Relaxed structures: Fm-3m RbBr(110) on Pbam Ca2SnO4(101)

2 cells of RbBr(110) on 1 of Ca2SnO4(101), with [001] along [10-1]; the film is strained by −0.2% and −3.6% in the plane and +0.6% along its normal. The learned potential PET-MAD placed the film on the substrate, for up to three pairs of terminations. DFT then relaxed up to 6 Å on each side of the interface, with the rest of the substrate held and the rest of the film rigid, and the same atoms of each slab alone.

The interface (16 Br, 26 Ca, 52 O, 16 Rb and 13 Sn atoms), relaxed in r2SCAN+rVV10:
123
Lattice="6.612 0 0 0 9.6804 0 0 0 50.4" pbc="T T F"
O 5.605 3.101 6.652
O 1.818 4.417 6.65
Ca 2.651 6.386 6.874
Ca 3.397 2.906 7.104
Sn 6.514 4.737 7.205
O 0.427 6.706 7.312
O 4.245 0.355 7.815
O 4.538 5.499 7.804
O 1.658 1.763 8.094
Ca 5.302 7.932 8.214
Ca 6 1.692 8.452
Sn 2.438 0.045 8.665
O 2.933 7.764 8.719
O 0.106 4.415 9.242
O 0.433 9.137 9.241
O 4.084 3.009 9.409
Ca 1.092 6.633 9.676
Sn 4.742 4.872 9.843
Ca 1.826 3.113 10.037
O 5.438 6.75 10.248
O 2.827 5.352 10.639
O 2.655 0.42 10.667
O 0.004 1.847 10.845
Ca 3.619 7.895 11.098
Sn 0.641 9.668 11.297
Ca 4.364 1.798 11.436
O 1.336 7.797 11.679
O 5.097 4.365 11.913
O 5.326 9.205 12.043
O 2.471 2.97 12.3
Ca 6.111 6.599 12.489
Sn 3.155 4.84 12.688
Ca 0.199 3.082 12.887
O 3.838 6.711 13.077
O 0.983 0.475 13.334
O 1.212 5.316 13.464
O 4.97 1.871 13.72
Ca 1.997 7.922 13.91
Sn 5.653 0 14.109
Ca 2.697 1.759 14.308
O 6.336 7.81 14.497
O 3.482 4.365 14.754
O 3.711 9.205 14.884
O 0.856 2.97 15.141
Ca 4.495 6.599 15.33
Sn 1.54 4.84 15.529
Ca 5.196 3.082 15.728
O 2.223 6.711 15.918
O 5.98 0.475 16.174
O 6.209 5.316 16.305
O 3.355 1.871 16.561
Ca 0.382 7.922 16.751
Sn 4.038 0 16.95
Ca 1.082 1.759 17.149
O 4.721 7.81 17.338
O 1.867 4.365 17.595
O 2.096 9.205 17.725
O 5.853 2.97 17.982
Ca 2.88 6.599 18.171
Sn 6.536 4.84 18.37
Ca 3.58 3.082 18.569
O 0.608 6.711 18.759
O 4.365 0.475 19.015
O 4.607 5.312 19.139
O 1.74 1.884 19.384
Ca 5.338 7.889 19.613
Sn 2.438 0.014 19.76
Ca 6.066 1.786 19.97
O 3.077 7.832 20.208
O 0.256 4.329 20.425
O 0.439 9.249 20.412
O 4.252 2.932 20.817
Ca 1.235 6.59 21.036
Sn 4.952 4.817 21.196
Ca 1.988 3.023 21.392
O 5.602 6.679 21.642
O 2.649 0.558 21.818
O 2.948 5.258 21.803
O 0.153 1.922 22.347
Sn 0.654 9.647 22.409
Ca 3.718 7.983 22.535
Ca 4.41 1.745 22.874
O 1.441 7.946 23.019
O 5.132 4.221 23.225
O 5.433 9.316 23.171
O 2.67 2.975 23.826
Sn 3.192 4.944 23.812
Ca 6.301 6.839 24.057
Ca 0.378 3.367 24.175
O 4.054 6.607 24.365
O 1.338 5.311 24.515
Rb 2.795 7.493 26.563
Br 6.035 2.474 26.697
Rb 2.772 2.699 26.834
Br 6.147 7.659 26.921
Br 2.799 0.288 29.146
Br 2.841 5.111 29.142
Rb 6.145 5.123 29.107
Rb 6.104 0.255 29.263
Rb 2.822 2.693 31.604
Br 6.128 2.693 31.604
Rb 2.822 7.533 31.604
Br 6.128 7.533 31.604
Br 2.822 0.273 34.042
Rb 6.128 0.273 34.042
Br 2.822 5.113 34.042
Rb 6.128 5.113 34.042
Rb 2.822 2.693 36.48
Br 6.128 2.693 36.48
Rb 2.822 7.533 36.48
Br 6.128 7.533 36.48
Br 2.822 0.273 38.917
Rb 6.128 0.273 38.917
Br 2.822 5.113 38.917
Rb 6.128 5.113 38.917
Rb 2.828 2.695 41.386
Br 6.137 2.695 41.391
Rb 2.828 7.535 41.386
Br 6.137 7.535 41.391
Br 2.821 0.278 43.743
Rb 6.125 0.272 43.734
Br 2.821 5.118 43.743
Rb 6.125 5.112 43.734

The strained slab of Fm-3m RbBr(110) alone (16 Br and 16 Rb atoms), relaxed in r2SCAN+rVV10:
32
Lattice="6.612 0 0 0 9.6804 0 0 0 30.24" pbc="T T F"
Br 6.104 2.676 6.638
Br 6.128 7.533 6.628
Rb 2.795 2.715 6.675
Rb 2.822 7.561 6.657
Br 2.814 0.29 9.011
Rb 6.12 0.27 9.003
Br 2.82 5.142 9.009
Rb 6.128 5.111 8.988
Rb 2.819 2.702 11.473
Br 6.125 2.702 11.473
Rb 2.819 7.542 11.473
Br 6.125 7.542 11.473
Br 2.819 0.282 13.911
Rb 6.125 0.282 13.911
Br 2.819 5.122 13.911
Rb 6.125 5.122 13.911
Rb 2.819 2.702 16.349
Br 6.125 2.702 16.349
Rb 2.819 7.542 16.349
Br 6.125 7.542 16.349
Br 2.819 0.282 18.787
Rb 6.125 0.282 18.787
Br 2.819 5.122 18.787
Rb 6.125 5.122 18.787
Rb 2.826 2.704 21.255
Br 6.134 2.704 21.26
Rb 2.826 7.544 21.255
Br 6.134 7.544 21.26
Br 2.818 0.287 23.612
Rb 6.123 0.281 23.603
Br 2.818 5.127 23.612
Rb 6.123 5.121 23.603
